Relaxed structures: ZnTe/Zn0.375Mg0.625Te on GaSb(001)

Each layer is strained to the substrate's lattice, and an alloy is one quasirandom cell.

Bulk Zn0.375Mg0.625Te, strained in its (001) plane (10 Mg, 16 Te and 6 Zn atoms), relaxed in r2SCAN+rVV10:
32
Lattice="8.6394 0 0 0 8.6394 0 0 0 13.1414" pbc="T T T"
Mg 4.319 0.053 0.848
Zn 8.625 0.03 0.876
Mg 4.319 4.314 0.888
Mg 8.638 4.305 0.883
Te 2.081 0.06 2.481
Te 6.547 0.053 2.492
Te 2.156 4.241 2.596
Te 6.483 4.237 2.597
Zn 2.123 2.106 4.151
Zn 6.524 2.105 4.155
Mg 2.121 6.507 4.155
Mg 6.508 6.496 4.167
Te 4.323 2.07 5.642
Te 0.004 2.147 5.752
Te 4.313 6.541 5.799
Te -0.001 6.475 5.894
Zn 0.018 0.028 7.35
Zn 4.338 0.031 7.32
Mg 4.315 4.269 7.339
Zn 8.632 4.281 7.345
Te 2.181 0.02 8.861
Te 6.487 0.021 8.86
Te 2.078 4.316 8.954
Te 6.551 4.316 8.954
Mg 2.127 2.139 10.628
Mg 6.509 2.14 10.629
Mg 2.129 6.52 10.629
Mg 6.508 6.52 10.629
Te 4.318 2.191 12.277
Te 4.319 6.49 12.318
Te 8.637 2.089 12.38
Te 8.638 6.562 12.413

A superlattice of the two layers (15 Mg, 48 Te and 33 Zn atoms), relaxed in r2SCAN:
96
Lattice="8.6394 0 0 0 8.6394 0 0 0 37.9112" pbc="T T T"
Zn -0.001 0.036 0.733
Zn 4.319 0.034 0.726
Zn -0.001 4.279 0.722
Zn 4.318 4.279 0.703
Te 2.161 0.022 2.247
Te 6.477 0.022 2.247
Te 2.164 4.293 2.235
Te 6.473 4.294 2.234
Zn 2.161 6.477 3.739
Zn 6.479 6.477 3.738
Zn 2.161 2.161 3.785
Zn 6.478 2.161 3.784
Te 0 2.162 5.298
Te 4.32 2.161 5.3
Te 0 6.478 5.265
Te 4.32 6.478 5.267
Zn 0.001 4.329 6.805
Zn 4.321 4.329 6.805
Zn 0 8.631 6.804
Zn 4.321 8.631 6.804
Te 2.161 4.324 8.323
Te 6.48 4.324 8.324
Te 2.162 8.638 8.325
Te 6.479 8.638 8.325
Zn 2.162 2.162 9.845
Zn 6.478 2.162 9.845
Zn 2.162 6.48 9.845
Zn 6.478 6.48 9.846
Te 0 2.164 11.363
Te 4.32 2.168 11.374
Te 0 6.482 11.355
Te 4.32 6.475 11.367
Zn -0.001 4.329 12.877
Zn 4.318 4.327 12.907
Zn 0 8.637 12.875
Zn 4.32 8.637 12.88
Te 2.143 4.332 14.416
Te 6.495 4.332 14.415
Te 2.157 8.631 14.393
Te 6.482 8.631 14.393
Zn 2.143 2.151 15.905
Zn 6.494 2.152 15.904
Zn 2.145 6.491 15.946
Zn 6.493 6.491 15.945
Te 8.638 2.107 17.447
Te 4.319 2.173 17.384
Te 4.32 6.477 17.449
Te 8.638 6.542 17.506
Mg 4.315 0.038 19.103
Zn 8.627 0.035 19.079
Mg 0.002 4.295 19.127
Mg 4.322 4.292 19.132
Te 2.07 0.06 20.711
Te 6.556 0.058 20.715
Te 2.159 4.241 20.83
Te 6.486 4.239 20.83
Zn 2.121 2.108 22.383
Zn 6.523 2.108 22.386
Mg 2.129 6.507 22.381
Mg 6.512 6.502 22.384
Te 4.322 2.074 23.875
Te 0.003 2.152 23.981
Te 4.32 6.542 24.02
Te 0.002 6.478 24.108
Zn 4.339 0.03 25.548
Zn 0.018 0.027 25.568
Mg 4.313 4.274 25.565
Zn 8.63 4.288 25.568
Te 2.178 0.015 27.084
Te 6.492 0.016 27.085
Te 2.078 4.316 27.178
Te 6.547 4.316 27.177
Mg 2.121 2.133 28.841
Mg 6.516 2.134 28.842
Mg 2.124 6.518 28.846
Mg 6.515 6.518 28.846
Te 4.318 2.172 30.478
Te 4.319 6.482 30.516
Te 8.637 2.088 30.593
Te -0.001 6.565 30.63
Mg 4.313 0.032 32.189
Zn 8.626 0.032 32.242
Mg 0.001 4.304 32.227
Mg 4.32 4.303 32.21
Te 2.097 0.057 33.839
Te 6.526 0.055 33.844
Te 2.165 4.245 33.919
Te 6.475 4.244 33.918
Zn 2.151 2.123 35.492
Zn 6.488 2.124 35.494
Mg 2.146 6.491 35.495
Mg 6.489 6.487 35.499
Te 0 2.15 37.046
Te 4.319 2.139 37.029
Te 4.317 6.485 37.173
Te 8.639 6.481 37.194
